Relaxed crystal structures

PdSeIBr (P-1), relaxed in r2SCAN+rVV10:
{"group": "P-1", "cell": {"a": 4.148, "b": 6.858, "c": 8.794, "alpha": 115.99, "beta": 92.94, "gamma": 98.3}, "sites": [["Pd", "2i", 0.2509, 0.2632, 0.0025], ["Se", "2i", 0.3426, 0.6623, 0.1641], ["I", "2i", 0.1331, 0.8284, 0.793], ["Br", "2i", 0.3308, 0.2702, 0.5769]]}

Cs2PdI4Br2 (I4/mmm), relaxed in r2SCAN+rVV10:
{"group": "I4/mmm", "cell": {"a": 7.759, "c": 11.253}, "sites": [["Cs", "4d", 0, 0.5, 0.25], ["Pd", "2a", 0, 0, 0], ["I", "8h", 0.2462, 0.2462, 0], ["Br", "4e", 0, 0, 0.223]]}

Rb2PdI5Br (I4mm), relaxed in r2SCAN+rVV10:
{"group": "I4mm", "cell": {"a": 7.79, "c": 10.992}, "sites": [["Rb", "4b", 0, 0.5, 0.25], ["Pd", "2a", 0, 0, 0.0022], ["I", "8c", 0.2445, 0.2445, 0.0006], ["I", "2a", 0, 0, 0.76], ["Br", "2a", 0, 0, 0.2331]]}

Rb2PdI5Br (P4212), relaxed in r2SCAN+rVV10:
{"group": "P42_12", "cell": {"a": 7.583, "c": 11.571}, "sites": [["Rb", "2a", 0, 0, 0], ["Rb", "2b", 0, 0, 0.5], ["Pd", "2c", 0, 0.5, 0.2463], ["Br", "2c", 0, 0.5, 0.0269], ["I", "2c", 0, 0.5, 0.4779], ["I", "8g", 0.2141, 0.7847, 0.2466]]}

Rb2PdI5Br (Fmm2), relaxed in r2SCAN+rVV10:
{"group": "Fmm2", "cell": {"a": 8.888, "b": 12.349, "c": 12.19}, "sites": [["Rb", "8b", 0.25, 0.25, 0.25], ["Pd", "4a", 0, 0, 0.0009], ["Br", "4a", 0, 0, 0.2055], ["I", "4a", 0, 0, 0.7847], ["I", "8c", 0, 0.2137, 0.0012], ["I", "8d", 0.336, 0, -0.0087]]}
